Relaxed point defects in MgCs2Se2 (Ibam)

Each is one defect in a periodic cell, named by the atoms that it adds and removes. Nearby atoms may have rearranged, and its site needn't be the most stable one. Unless it was free, the lattice is the bulk crystal's, which may come from another functional.

One Se vacancy (Cs20Mg10Se19, charge +2), relaxed in r2SCAN+rVV10:
49
Lattice="-3.7889 7.1636 10.1137 3.7889 7.1636 -10.1137 -11.3666 7.1636 -3.3712" pbc="T T T"
Mg -7.813 14.043 -11.525
Se -6.087 12.984 -10.134
Mg -7.54 14.359 -8.402
Cs -8.683 9.356 -6.872
Se 2.489 8.635 -6.793
Cs -4.969 12.187 -6.792
Se -8.957 12.941 -6.786
Se -5.161 8.581 -6.744
Cs -1.234 9.305 -6.737
Se -6.169 15.735 -6.738
Mg -3.804 7.149 -5.063
Mg -7.558 14.321 -5.083
Cs -2.711 12.114 -3.485
Se -5.21 5.785 -3.36
Se -2.437 8.572 -3.365
Cs 1.187 9.326 -3.394
Cs -6.209 9.357 -3.366
Cs -10.214 12.307 -3.398
Se -6.206 12.911 -3.397
Se -8.986 15.68 -3.407
Cs -4.983 16.483 -3.387
Cs -8.724 19.181 -3.369
Cs -1.249 5.098 -3.343
Mg -3.801 7.148 -1.667
Mg -7.566 14.322 -1.705
Cs -2.733 2.158 0.005
Cs -6.316 5.007 0.038
Se -2.419 5.743 0.015
Se -5.158 8.57 0.023
Cs -1.227 9.298 -0.01
Cs -12.537 12.24 0.007
Cs -5.012 12.188 0.004
Se -8.945 12.909 -0.036
Se -1.299 12.981 -0.006
Se -6.221 15.738 -0.02
Cs -10.106 16.477 -0.046
Cs -8.704 9.351 0.137
Mg -3.78 7.167 1.7
Mg -7.592 14.331 1.671
Se -5.133 5.781 3.433
Se -2.366 8.584 3.357
Cs -6.355 9.302 3.422
Cs -10.101 12.168 3.356
Se -6.233 12.908 3.36
Se -13.648 12.988 3.396
Cs -2.765 12.107 3.478
Mg -3.726 7.204 5.035
Se -5.049 8.661 6.803
Mg -4.003 6.89 8.16

One Se vacancy (Cs20Mg10Se19, charge +1, atomic moments summing to 0.2 μB), relaxed in r2SCAN+rVV10:
49
Lattice="-3.7889 7.1636 10.1137 3.7889 7.1636 -10.1137 -11.3666 7.1636 -3.3712" pbc="T T T"
Mg -7.643 14.241 -11.763
Se -6.146 12.961 -10.163
Mg -7.564 14.336 -8.45
Se 2.45 8.594 -6.8
Cs -8.73 9.333 -6.81
Cs -4.968 12.191 -6.775
Se -8.96 12.933 -6.783
Se -6.191 15.727 -6.759
Se -5.165 8.572 -6.75
Cs -1.223 9.305 -6.739
Mg -3.798 7.155 -5.063
Mg -7.568 14.316 -5.085
Cs -1.227 5.059 -3.378
Se -5.187 5.77 -3.363
Se -2.433 8.575 -3.37
Cs -6.27 9.337 -3.368
Cs 1.192 9.322 -3.395
Cs -10.196 12.218 -3.392
Cs -2.621 12.179 -3.399
Se -6.192 12.919 -3.394
Se -8.983 15.684 -3.402
Cs -4.986 16.474 -3.391
Cs -8.733 19.233 -3.366
Mg -3.792 7.154 -1.673
Mg -7.576 14.315 -1.706
Cs -2.703 2.143 0.001
Cs -6.342 5.015 0.027
Se -2.414 5.747 0.011
Se -5.163 8.56 0.021
Cs -1.215 9.294 -0.001
Cs -12.561 12.207 0.026
Cs -5.02 12.174 0.001
Se -8.959 12.911 -0.028
Se -1.384 12.924 -0.002
Se -6.227 15.733 -0.018
Cs -10.135 16.481 -0.033
Cs -8.734 9.321 0.066
Mg -3.779 7.161 1.707
Mg -7.591 14.321 1.672
Se -5.138 5.767 3.424
Se -2.387 8.57 3.382
Cs -6.359 9.299 3.411
Cs -10.131 12.172 3.359
Cs -2.655 12.163 3.392
Se -6.221 12.915 3.364
Se -13.712 12.966 3.429
Mg -3.753 7.182 5.083
Se -5.094 8.617 6.808
Mg -3.837 7.088 8.404

One Mg vacancy (Cs20Mg9Se20, charge -2), relaxed in r2SCAN+rVV10:
49
Lattice="-3.7889 7.1636 10.1137 3.7889 7.1636 -10.1137 -11.3666 7.1636 -3.3712" pbc="T T T"
Se -6.172 12.757 -9.75
Mg -7.574 14.36 -8.288
Cs -8.758 9.443 -6.937
Se -5.152 8.518 -6.734
Cs -1.145 9.288 -6.692
Cs -4.965 12.173 -6.595
Se -9.021 13.03 -6.588
Se -6.122 15.72 -6.589
Se 2.385 8.77 -6.379
Mg -3.787 7.107 -5.056
Mg -7.569 14.382 -4.947
Se -9.958 8.77 -3.734
Cs -2.609 12.17 -3.519
Cs -1.122 4.96 -3.411
Se -5.244 5.74 -3.405
Se -2.421 8.516 -3.378
Cs -6.43 9.287 -3.421
Cs -10.165 12.247 -3.319
Se -6.22 12.911 -3.288
Cs 1.185 9.442 -3.176
Se -8.888 15.823 -3.227
Cs -4.939 16.49 -3.224
Cs -9.162 19.627 -3.097
Mg -3.831 7.097 -1.732
Mg -7.551 14.315 -1.591
Se -1.4 12.755 -0.362
Cs -9.152 9.073 -0.262
Se -2.442 5.689 -0.058
Se -5.261 8.48 -0.086
Cs -12.566 12.248 -0.051
Cs -6.415 4.915 -0.014
Cs -1.199 9.244 -0.048
Cs -4.946 12.079 0.015
Se -8.921 12.853 0.058
Se -6.1 15.642 0.087
Cs -10.162 16.409 0.05
Cs -2.211 1.909 0.263
Mg -3.811 7.151 1.592
Mg -7.533 14.26 1.733
Cs -2.202 12.463 3.099
Se -2.475 8.661 3.227
Cs -6.425 9.326 3.224
Se -13.71 13.03 3.218
Se -5.145 5.749 3.288
Cs -10.242 12.123 3.412
Se -6.122 12.902 3.406
Mg -3.793 7.218 4.946
Se -5.24 8.555 6.589
Mg -3.789 7.196 8.289

One interstitial Se atom (Cs20Mg10Se21, charge -2), loosely relaxed in r2SCAN+rVV10:
51
Lattice="-3.7889 7.1636 10.1137 3.7889 7.1636 -10.1137 -11.3666 7.1636 -3.3712" pbc="T T T"
Mg -7.667 14.346 -11.841
Se -6.233 12.985 -10.192
Mg -7.648 14.315 -8.506
Cs -4.94 12.424 -6.899
Se -6.247 15.731 -6.886
Se 2.285 8.513 -6.789
Cs -1.279 9.283 -6.775
Se -8.95 12.881 -6.803
Cs -8.59 9.23 -6.686
Se -4.696 9.18 -6.2
Mg -7.538 14.316 -5.164
Mg -3.764 7.278 -4.897
Se -5.917 13.162 -3.56
Cs -2.592 11.899 -3.489
Cs -10.234 12.186 -3.466
Se -8.916 15.716 -3.502
Cs -1.207 4.896 -3.361
Se -10.111 8.571 -3.423
Cs 1.261 9.308 -3.436
Cs -5.07 16.585 -3.393
Cs -8.861 19.41 -3.399
Se -5.241 5.888 -3.226
Se -2.108 8.326 -3.176
Cs -6.468 9.623 -3.185
Mg -7.512 14.249 -1.813
Mg -3.741 7.148 -1.59
Se -8.406 12.306 -0.527
Cs -10.168 16.751 -0.392
Cs -2.749 2.086 0.011
Cs -6.391 5.028 0.043
Se -5.077 8.624 0.036
Cs -8.703 9.05 -0.021
Cs -12.469 12.135 0.04
Se -1.454 12.88 0.022
Se -6.431 15.757 0.008
Se -2.457 5.671 0.095
Cs -1.224 9.285 0.066
Cs -5.026 12.288 0.076
Se -10.517 14.306 1.629
Mg -3.792 7.167 1.748
Mg -8.023 14.348 1.707
Cs -6.421 9.33 3.331
Se -5.187 5.754 3.363
Se -2.6 8.695 3.42
Cs -2.755 12.233 3.386
Se -6.444 12.938 3.407
Cs -10.177 11.951 3.775
Mg -3.855 7.169 5.084
Se -5.369 8.496 6.746
Se -2.615 5.677 6.785
Mg -3.935 7.143 8.405

One interstitial Se atom (Cs20Mg10Se21, charge -1, atomic moments summing to 0.6 μB), relaxed in r2SCAN+rVV10:
51
Lattice="-3.7889 7.1636 10.1137 3.7889 7.1636 -10.1137 -11.3666 7.1636 -3.3712" pbc="T T T"
Mg -7.64 14.359 -11.828
Se -6.198 13.022 -10.154
Mg -7.65 14.298 -8.462
Cs -8.452 9.036 -6.862
Se 2.266 8.474 -6.76
Cs -4.934 12.402 -6.821
Se -8.92 12.812 -6.777
Se -6.255 15.721 -6.821
Cs -1.28 9.326 -6.704
Se -4.868 9.021 -6.345
Mg -7.561 14.282 -5.123
Mg -3.79 7.252 -4.898
Cs -10.301 12.186 -3.486
Se -5.967 13.122 -3.477
Se -8.946 15.714 -3.476
Cs -1.219 4.938 -3.362
Se -10.059 8.587 -3.413
Cs 1.242 9.309 -3.392
Cs -2.572 12.025 -3.394
Cs -5.076 16.573 -3.376
Cs -8.846 19.419 -3.38
Se -5.258 5.89 -3.241
Se -2.208 8.426 -3.222
Cs -6.475 9.577 -3.208
Mg -7.553 14.297 -1.789
Mg -3.779 7.187 -1.602
Se -8.495 12.313 -0.55
Cs -10.174 16.84 -0.381
Cs -2.743 2.085 0.017
Cs -8.703 9.046 0.03
Se -1.414 12.894 0.022
Se -6.428 15.771 0.031
Cs -6.372 5.049 0.053
Se -2.501 5.698 0.068
Se -5.096 8.658 0.05
Cs -1.241 9.283 0.055
Cs -5.027 12.309 0.079
Se -10.229 13.956 1.117
Mg -3.805 7.198 1.744
Mg -7.886 14.523 1.849
Cs -1.374 4.877 3.389
Se -5.186 5.78 3.391
Se -2.539 8.671 3.421
Cs -6.42 9.344 3.361
Cs -2.738 12.221 3.388
Se -13.897 12.899 3.403
Se -6.415 12.961 3.409
Cs -10.175 11.977 3.737
Mg -3.851 7.209 5.097
Se -5.344 8.52 6.765
Mg -3.878 7.183 8.42

One interstitial Mg atom (Cs20Mg11Se20, charge +2), relaxed in r2SCAN+rVV10:
51
Lattice="-3.7889 7.1636 10.1137 3.7889 7.1636 -10.1137 -11.3666 7.1636 -3.3712" pbc="T T T"
Mg -7.538 14.299 -11.82
Se -6.014 13.144 -10.095
Mg -7.577 14.325 -8.432
Se -5.743 8.346 -6.87
Se 2.249 8.313 -6.79
Cs -1.234 9.191 -6.798
Se -9.142 13.145 -6.77
Cs -5.019 12.019 -6.715
Se -6.038 15.474 -6.701
Cs -9.029 9.784 -6.471
Mg -3.991 7.135 -5.087
Mg -7.619 14.297 -5.043
Cs -1.329 5.071 -3.477
Se -2.619 8.682 -3.536
Cs 1.166 9.449 -3.43
Cs -10.274 12.295 -3.416
Cs -2.7 12.309 -3.408
Se -8.905 15.846 -3.443
Se -5.163 5.743 -3.28
Se -10.039 8.682 -3.306
Cs -6.453 9.247 -3.258
Cs -5.022 16.386 -3.273
Cs -8.674 19.461 -3.335
Se -6.434 12.823 -3.238
Mg -3.791 7.256 -1.689
Mg -7.78 14.366 -1.665
Cs -9.921 16.95 -0.281
Cs -2.561 2.06 -0.102
Se -2.417 5.745 -0.098
Cs -1.128 9.249 -0.123
Se -1.146 12.825 -0.14
Cs -4.882 12.31 0.031
Cs -6.251 5.071 0.099
Cs -8.743 9.451 0.05
Se -9.548 13.151 0.112
Se -6.393 15.693 0.051
Se -4.961 8.683 0.158
Mg -3.586 7.138 1.711
Mg -11.369 14.331 1.681
Mg -7.822 14.308 1.678
Cs -1.445 4.531 3.085
Cs -2.559 12.019 3.335
Se -6.429 12.906 3.31
Se -13.188 13.148 3.251
Se -4.944 5.747 3.426
Cs -6.345 9.192 3.42
Se -1.84 8.349 3.489
Cs -9.925 11.695 3.649
Mg -3.547 7.143 5.057
Se -4.977 8.527 6.682
Mg -3.589 7.206 8.401

One interstitial Mg atom (Cs20Mg11Se20, charge +1, atomic moments summing to 0.3 μB), relaxed in r2SCAN+rVV10:
51
Lattice="-3.7889 7.1636 10.1137 3.7889 7.1636 -10.1137 -11.3666 7.1636 -3.3712" pbc="T T T"
Mg -7.575 14.306 -11.787
Se -6.036 13.11 -10.099
Mg -7.579 14.315 -8.432
Se 2.245 8.343 -6.752
Se -5.597 8.373 -6.835
Cs -1.249 9.232 -6.784
Se -9.124 13.112 -6.764
Cs -4.961 12.036 -6.727
Se -6.033 15.503 -6.741
Cs -9.007 9.702 -6.494
Mg -3.942 7.163 -5.09
Mg -7.582 14.306 -5.077
Se -2.547 8.659 -3.488
Se -8.86 15.843 -3.456
Cs -1.323 5.062 -3.444
Cs 1.182 9.471 -3.422
Cs -10.241 12.301 -3.401
Cs -2.649 12.277 -3.388
Se -5.151 5.756 -3.298
Se -10.085 8.679 -3.296
Cs -6.448 9.247 -3.295
Se -6.315 12.841 -3.333
Cs -4.984 16.408 -3.319
Cs -8.704 19.466 -3.35
Mg -3.789 7.245 -1.689
Mg -7.67 14.34 -1.709
Cs -9.939 16.863 -0.258
Cs -2.595 2.082 -0.06
Se -2.428 5.757 -0.077
Cs -1.129 9.249 -0.084
Cs -8.762 9.474 0.045
Cs -4.933 12.277 0.007
Se -1.268 12.844 -0.046
Se -9.322 13.116 -0.012
Se -6.312 15.715 0.027
Cs -6.258 5.062 0.066
Se -5.03 8.662 0.108
Mg -3.64 7.165 1.712
Mg -11.368 14.231 1.683
Mg -7.75 14.307 1.652
Cs -1.412 4.586 3.105
Cs -2.619 12.035 3.349
Se -6.367 12.91 3.317
Se -5.004 5.745 3.417
Cs -6.333 9.23 3.404
Se -13.416 13.116 3.373
Se -1.984 8.369 3.458
Cs -9.96 11.746 3.634
Mg -3.622 7.144 5.083
Se -5.056 8.555 6.708
Mg -3.699 7.177 8.443

Se in place of one Cs atom (Cs19Mg10Se21, charge +1), loosely relaxed in r2SCAN+rVV10:
50
Lattice="-3.7889 7.1636 10.1137 3.7889 7.1636 -10.1137 -11.3666 7.1636 -3.3712" pbc="T T T"
Mg -7.59 14.245 -11.743
Se -6.33 12.79 -9.977
Mg -7.593 14.371 -8.37
Cs -1.157 9.237 -6.927
Se -5.264 8.503 -6.712
Se 2.45 8.573 -6.701
Cs -4.857 12.086 -6.725
Cs -8.863 9.338 -6.583
Se -9.113 12.933 -6.615
Se -6.235 15.648 -6.601
Mg -3.8 7.164 -5.074
Mg -7.516 14.132 -5.009
Se -10.788 13.637 -4.417
Cs -1.294 4.899 -3.559
Se -2.428 8.652 -3.485
Cs 1.115 9.3 -3.456
Cs -2.538 12.205 -3.409
Se -9.339 15.305 -3.365
Se -5.02 5.665 -3.289
Se -9.902 8.351 -3.305
Cs -6.403 9.304 -3.345
Se -6.135 12.885 -3.329
Cs -8.719 19.253 -3.329
Cs -4.826 16.315 -3.24
Mg -3.665 7.245 -1.761
Mg -7.712 13.99 -1.635
Se -6.501 15.773 -0.161
Se -1.922 6.081 -0.078
Cs -1.329 9.608 -0.054
Cs -12.402 12.192 -0.081
Cs -2.101 2.447 -0.003
Cs -6.445 5.091 -0.01
Se -5.067 8.517 -0.016
Cs -8.796 9.236 -0.04
Cs -5.018 12.185 0.04
Se -1.521 13.053 0.024
Se -8.94 12.728 0.148
Cs -10.246 16.345 0.095
Mg -3.659 7.26 1.708
Mg -7.654 14.317 1.687
Se -4.98 5.685 3.253
Se -6.198 12.954 3.337
Se -2.38 8.625 3.417
Cs -6.366 9.283 3.353
Cs -2.619 12.205 3.388
Se -13.748 12.841 3.399
Cs -10.15 12.112 3.452
Mg -3.693 7.096 5.043
Se -5.087 8.498 6.719
Mg -3.757 7.075 8.45

Se in place of one Cs atom (Cs19Mg10Se21, charge -1), relaxed in r2SCAN+rVV10:
50
Lattice="-3.7889 7.1636 10.1137 3.7889 7.1636 -10.1137 -11.3666 7.1636 -3.3712" pbc="T T T"
Mg -7.676 14.18 -11.744
Se -6.19 12.911 -10.123
Mg -7.527 14.388 -8.449
Se 2.425 8.569 -6.803
Cs -5.039 12.265 -6.751
Se -8.86 12.961 -6.813
Se -5.128 8.676 -6.699
Cs -8.886 9.408 -6.668
Cs -1.15 9.432 -6.739
Se -6.243 15.832 -6.735
Mg -3.785 7.237 -4.998
Mg -7.613 14.311 -5.012
Se -5.335 5.931 -3.398
Se -9.914 8.245 -3.405
Cs 1.245 9.284 -3.398
Cs -6.513 9.559 -3.392
Se -10.176 10.608 -3.419
Cs -2.616 12.144 -3.427
Se -6.027 13.099 -3.362
Cs -8.778 19.241 -3.401
Se -2.389 8.596 -3.309
Se -8.949 15.748 -3.34
Cs -4.978 16.594 -3.338
Cs -0.954 5.098 -2.967
Mg -3.94 7.288 -1.697
Mg -7.577 14.319 -1.686
Cs -12.23 12.228 -0.511
Cs -2.395 2.251 -0.051
Cs -8.895 9.441 -0.121
Cs -6.406 5.061 -0.007
Se -2.7 5.793 -0.024
Se -5.28 8.713 0.015
Cs -1.144 9.159 0.009
Cs -4.967 12.291 0.04
Se -1.352 12.809 -0.03
Se -6.136 15.799 0.009
Se -8.808 12.987 0.128
Cs -10.145 16.461 0.057
Mg -3.914 7.253 1.683
Mg -7.481 14.434 1.763
Se -2.378 8.545 3.338
Cs -10.187 12.303 3.329
Se -13.778 12.853 3.282
Se -5.3 5.869 3.365
Cs -6.452 9.413 3.408
Cs -2.639 12.142 3.457
Se -6.13 13.022 3.481
Mg -3.757 7.132 4.99
Se -5.113 8.564 6.721
Mg -3.868 6.997 8.295

Se in place of one Cs atom (Cs19Mg10Se21, charge -2, atomic moments summing to 0.6 μB), loosely relaxed in r2SCAN+rVV10:
50
Lattice="-3.7889 7.1636 10.1137 3.7889 7.1636 -10.1137 -11.3666 7.1636 -3.3712" pbc="T T T"
Mg -7.613 14.123 -11.822
Se -6.172 12.87 -10.118
Mg -7.486 14.392 -8.479
Se -8.811 12.953 -6.862
Se 2.456 8.532 -6.832
Cs -1.097 9.443 -6.773
Se -5.113 8.694 -6.667
Cs -5.049 12.268 -6.742
Se -6.252 15.841 -6.72
Cs -8.999 9.432 -6.563
Mg -3.757 7.241 -4.983
Mg -7.639 14.266 -4.998
Se -5.328 5.935 -3.411
Se -9.918 8.129 -3.428
Cs 1.275 9.25 -3.424
Cs -6.627 9.574 -3.407
Se -10.131 11.061 -3.422
Cs -2.612 12.125 -3.42
Cs -8.728 19.187 -3.408
Se -2.351 8.581 -3.294
Se -6.015 13.105 -3.349
Se -8.976 15.702 -3.331
Cs -4.963 16.573 -3.302
Cs -0.86 5.112 -2.828
Mg -3.97 7.312 -1.706
Mg -7.612 14.279 -1.678
Cs -12.17 12.256 -0.625
Cs -8.986 9.479 -0.251
Cs -2.182 2.306 -0.059
Cs -6.413 5.062 -0.021
Se -2.797 5.798 -0.021
Se -5.33 8.731 0.001
Cs -1.144 9.126 0.016
Cs -4.995 12.296 0.049
Se -1.42 12.738 -0.027
Se -6.153 15.803 0.008
Cs -10.171 16.444 0.097
Se -8.803 12.995 0.191
Mg -3.958 7.274 1.683
Mg -7.469 14.457 1.788
Se -13.808 12.783 3.247
Se -2.404 8.545 3.336
Cs -10.218 12.327 3.336
Se -5.342 5.88 3.357
Cs -6.48 9.427 3.414
Cs -2.626 12.151 3.449
Se -6.104 13.041 3.486
Mg -3.763 7.107 4.991
Se -5.119 8.506 6.725
Mg -3.824 6.932 8.349

Se in place of one Mg atom (Cs20Mg9Se21, charge +2), relaxed in r2SCAN+rVV10:
50
Lattice="-3.7889 7.1636 10.1137 3.7889 7.1636 -10.1137 -11.3666 7.1636 -3.3712" pbc="T T T"
Se -7.579 14.306 -11.799
Se -6.276 12.917 -10.142
Mg -7.604 14.314 -8.323
Se 2.44 8.531 -6.766
Se -5.146 8.58 -6.76
Cs -8.713 9.301 -6.795
Se -8.98 12.902 -6.757
Se -6.206 15.719 -6.776
Cs -1.268 9.321 -6.738
Cs -4.952 12.169 -6.711
Mg -3.789 7.16 -5.057
Mg -7.576 14.314 -5.058
Se -5.167 5.757 -3.369
Se -2.432 8.58 -3.354
Cs -6.31 9.322 -3.375
Cs -10.186 12.227 -3.38
Cs -2.625 12.168 -3.402
Se -6.19 12.916 -3.4
Se -8.962 15.712 -3.386
Cs -4.993 16.467 -3.407
Cs -8.674 19.265 -3.43
Cs -1.258 5.023 -3.348
Se -10.015 8.526 -3.344
Cs 1.135 9.302 -3.319
Mg -3.805 7.161 -1.675
Mg -7.552 14.321 -1.704
Cs -2.654 2.194 -0.047
Cs -6.321 4.982 0.004
Se -2.428 5.751 0.022
Se -5.188 8.551 0.021
Cs -1.217 9.218 0.027
Cs -8.712 9.36 0.048
Cs -5.046 12.148 -0.004
Cs -12.548 12.229 0.008
Se -8.94 12.917 -0.021
Se -1.301 12.913 0.026
Se -6.176 15.715 -0.021
Cs -10.149 16.382 -0.027
Mg -3.814 7.156 1.705
Mg -7.561 14.325 1.675
Cs -10.109 12.186 3.348
Se -5.176 5.752 3.401
Se -2.403 8.547 3.386
Cs -6.372 9.304 3.408
Cs -2.693 12.102 3.429
Se -13.752 12.902 3.386
Se -6.202 12.918 3.369
Mg -3.789 7.15 5.059
Se -5.158 8.557 6.776
Mg -3.763 7.149 8.324

Se in place of one Mg atom (Cs20Mg9Se21, charge -2), loosely relaxed in r2SCAN+rVV10:
50
Lattice="-3.7889 7.1636 10.1137 3.7889 7.1636 -10.1137 -11.3666 7.1636 -3.3712" pbc="T T T"
Cs 1.702 8.834 -9.722
Se -6.28 12.671 -9.46
Mg -7.681 14.429 -8.151
Cs -8.686 9.598 -7.035
Se -5.13 8.596 -6.764
Cs -1.158 9.337 -6.673
Se -6.113 15.723 -6.551
Cs 1.145 5.288 -6.468
Cs -4.907 12.22 -6.533
Se -9.168 13.161 -6.453
Se 2.339 8.839 -6.252
Mg -3.788 7.19 -5.057
Mg -7.572 14.424 -4.889
Se -9.918 8.84 -3.862
Cs -2.67 12.214 -3.579
Se -5.167 5.755 -3.416
Cs -6.42 9.337 -3.44
Cs -1.262 4.945 -3.279
Se -2.443 8.592 -3.349
Cs -10.179 12.291 -3.253
Se -6.209 12.922 -3.272
Se -8.787 15.911 -3.182
Cs -4.908 16.509 -3.206
Cs 1.11 9.599 -3.077
Mg -3.839 7.162 -1.711
Se -11.366 19.771 -1.683
Mg -7.497 14.353 -1.568
Se -1.295 12.668 -0.653
Cs -9.281 8.834 -0.395
Se -5.386 8.449 -0.102
Cs -12.554 12.291 -0.117
Cs -10.248 16.459 -0.057
Cs -6.464 4.868 -0.048
Se -2.487 5.715 -0.04
Cs -4.902 12.032 0.048
Se -8.882 12.882 0.04
Cs -1.117 9.294 0.058
Se -5.977 15.612 0.102
Mg -3.869 7.188 1.568
Mg -7.527 14.326 1.711
Se -13.564 13.16 3.083
Se -2.58 8.747 3.183
Cs -6.461 9.343 3.205
Se -5.157 5.757 3.272
Cs -10.103 12.109 3.278
Se -6.202 12.916 3.416
Mg -3.794 7.258 4.89
Cs -12.513 12.45 6.468
Se -5.256 8.556 6.552
Mg -3.685 7.263 8.151

Se in place of one Mg atom (Cs20Mg9Se21, charge +1, atomic moments summing to 0.6 μB), loosely relaxed in r2SCAN+rVV10:
50
Lattice="-3.7889 7.1636 10.1137 3.7889 7.1636 -10.1137 -11.3666 7.1636 -3.3712" pbc="T T T"
Se -7.582 14.175 -11.793
Se -6.486 12.713 -9.989
Se -8.733 15.913 -9.994
Mg -7.619 14.348 -8.274
Se -5.158 8.563 -6.757
Cs -8.76 9.395 -6.828
Cs -1.148 9.287 -6.71
Cs -4.96 12.158 -6.695
Se -9.065 13.004 -6.675
Se -6.12 15.661 -6.703
Mg -3.789 7.165 -5.057
Mg -7.566 14.331 -5.009
Se -10.209 8.749 -3.488
Se -5.201 5.767 -3.392
Se -2.419 8.562 -3.358
Cs -6.43 9.287 -3.404
Cs -2.616 12.157 -3.415
Se -6.194 12.888 -3.365
Cs -4.99 16.492 -3.354
Cs -8.749 19.395 -3.377
Cs -1.259 4.963 -3.348
Cs 1.183 9.398 -3.287
Cs -10.208 12.322 -3.338
Se -8.888 15.78 -3.321
Mg -3.829 7.15 -1.701
Mg -7.517 14.315 -1.664
Se -1.087 12.711 -0.126
Cs -2.541 2.107 0.033
Cs -6.375 4.939 -0.009
Se -2.483 5.714 -0.006
Se -5.249 8.516 -0.026
Cs -1.174 9.119 0.006
Cs -8.824 9.271 -0.034
Cs -4.991 12.105 0.008
Cs -12.524 12.324 -0.034
Se -8.885 12.879 0.005
Se -6.116 15.679 0.027
Cs -10.192 16.283 -0.006
Mg -3.85 7.15 1.665
Mg -7.538 14.313 1.701
Se -2.479 8.616 3.321
Cs -10.108 12.126 3.348
Se -13.667 13.004 3.303
Se -5.173 5.724 3.365
Cs -6.376 9.327 3.355
Cs -2.618 12.23 3.376
Se -6.168 12.929 3.392
Mg -3.801 7.166 5.009
Se -5.244 8.498 6.703
Mg -3.746 7.185 8.276

Se in place of one Mg atom (Cs20Mg9Se21, charge -1, atomic moments summing to 0.6 μB), relaxed in r2SCAN+rVV10:
50
Lattice="-3.7889 7.1636 10.1137 3.7889 7.1636 -10.1137 -11.3666 7.1636 -3.3712" pbc="T T T"
Se -7.378 13.151 -11.919
Se -6.216 12.831 -9.666
Mg -7.697 14.468 -8.212
Cs -8.758 9.446 -6.9
Se -5.167 8.57 -6.757
Cs 1.208 5.33 -6.721
Cs -1.187 9.36 -6.69
Cs -4.957 12.197 -6.603
Se -9.083 13.04 -6.569
Se -6.121 15.708 -6.58
Se 2.318 8.857 -6.297
Mg -3.782 7.179 -5.065
Mg -7.59 14.375 -4.944
Se -9.922 8.609 -3.652
Cs -2.686 12.204 -3.553
Se -5.109 5.713 -3.41
Se -2.457 8.598 -3.356
Cs -6.405 9.291 -3.404
Cs -1.238 4.973 -3.348
Cs -10.168 12.198 -3.307
Se -6.24 12.895 -3.309
Se -8.895 15.808 -3.238
Cs -4.891 16.443 -3.233
Cs 1.08 9.48 -3.133
Mg -3.814 7.149 -1.702
Mg -7.531 14.337 -1.608
Se -1.502 12.757 -0.452
Cs -9.18 9.127 -0.225
Se -5.321 8.467 -0.071
Cs -12.565 12.302 -0.062
Cs -6.375 4.916 -0.034
Se -2.44 5.735 -0.017
Cs -1.17 9.277 0.027
Cs -5.045 12.043 0.022
Se -8.917 12.897 0.026
Cs -10.196 16.464 -0.015
Se -6.065 15.657 0.064
Cs -2.188 1.885 0.34
Mg -3.834 7.192 1.614
Mg -7.539 14.331 1.705
Se -13.664 13.036 3.187
Se -5.17 5.79 3.31
Se -2.514 8.718 3.257
Cs -6.422 9.338 3.271
Cs -10.091 12.103 3.262
Se -6.185 12.931 3.393
Mg -3.794 7.235 4.957
Cs -12.36 12.233 6.433
Se -5.196 8.56 6.655
Mg -3.734 7.16 8.259

Cs in place of one Se atom (Cs21Mg10Se19, charge +1), relaxed in r2SCAN+rVV10:
50
Lattice="-3.7889 7.1636 10.1137 3.7889 7.1636 -10.1137 -11.3666 7.1636 -3.3712" pbc="T T T"
Mg -7.665 14.47 -11.953
Se -6.142 13.068 -10.265
Mg -7.605 14.344 -8.505
Se 2.371 8.609 -6.784
Cs -8.743 9.297 -6.823
Cs -1.235 9.302 -6.779
Cs -4.985 12.305 -6.847
Se -8.905 12.85 -6.84
Se -5.141 8.588 -6.733
Se -6.318 15.777 -6.739
Mg -3.746 7.095 -5.108
Mg -7.654 14.288 -5.104
Cs 1.193 9.289 -3.457
Cs -5.5 9.857 -3.546
Cs -9.457 18.796 -3.512
Cs -1.153 5.01 -3.421
Se -5.079 5.653 -3.429
Se -2.329 8.475 -3.395
Cs -10.275 12.022 -3.406
Se -6.146 13.094 -3.397
Se -9.213 15.461 -3.427
Cs -5.013 16.452 -3.413
Cs -2.444 12.276 -3.344
Cs -7.752 7.431 -2.415
Mg -3.771 7.075 -1.72
Mg -7.677 14.313 -1.719
Se -5.257 8.513 -0.103
Cs -2.763 2.117 -0.039
Se -2.471 5.725 0.023
Cs -1.35 9.261 -0.012
Cs -5.06 12.186 -0.02
Se -1.509 12.905 -0.017
Se -9.104 13.001 -0.014
Se -6.3 15.713 -0.048
Cs -10.204 16.522 -0.012
Cs -6.272 4.869 0.073
Cs -8.949 9.581 0.286
Mg -3.856 7.165 1.679
Mg -7.636 14.316 1.656
Se -2.484 8.61 3.337
Cs -2.628 12.225 3.314
Se -6.227 12.889 3.288
Cs -1.307 5.055 3.4
Se -5.182 5.782 3.407
Cs -6.408 9.301 3.403
Cs -10.261 12.244 3.411
Se -13.812 13.019 3.446
Mg -3.807 7.235 5.086
Se -5.17 8.634 6.779
Mg -3.761 7.362 8.591
